Relaxed point defects in Gd2O3 (C2/m)

Each is one defect in a periodic cell, named by the atoms that it adds and removes. Nearby atoms may have rearranged, and its site needn't be the most stable one. Unless it was free, the lattice is the bulk crystal's, which may come from another functional.

One interstitial He atom (Gd12HeO18), relaxed in r2SCAN with the lattice free:
31
Lattice="0 -7.1384 -0.0007 -7.0618 1.7846 0.0027 15.6557 -0.0009 -8.6476" pbc="T T T"
O 8.558 -1.812 -8.621
O 8.576 1.755 -8.611
O 13.144 -1.812 -8.351
O 13.138 -5.384 -8.349
Gd 11.075 -5.381 -7.41
Gd 11.079 -1.815 -7.417
Gd 7.822 -3.599 -6.969
Gd 7.84 -0.027 -6.979
O 9.964 -3.597 -6.166
O 9.971 -0.03 -6.166
O 7.671 -5.387 -5.633
O 7.682 -1.808 -5.633
O 5.156 -3.595 -5.378
O 5.13 -0.031 -5.358
Gd 2.69 -3.598 -4.384
Gd 2.696 -0.028 -4.402
Gd 5.892 -5.382 -4.18
Gd 5.901 -1.813 -4.177
O 3.524 -5.363 -3.261
O 3.515 -1.833 -3.254
O 0.928 -3.599 -2.92
O 0.925 -0.027 -2.927
O -1.378 -5.382 -2.4
O -1.374 -1.813 -2.394
He 3.065 -0.025 -1.743
Gd 0.729 -5.377 -1.562
Gd 0.74 -1.819 -1.569
Gd -2.463 -3.586 -1.135
Gd -2.466 -0.038 -1.137
O -4.548 -3.582 -0.204
O -4.548 -0.042 -0.202
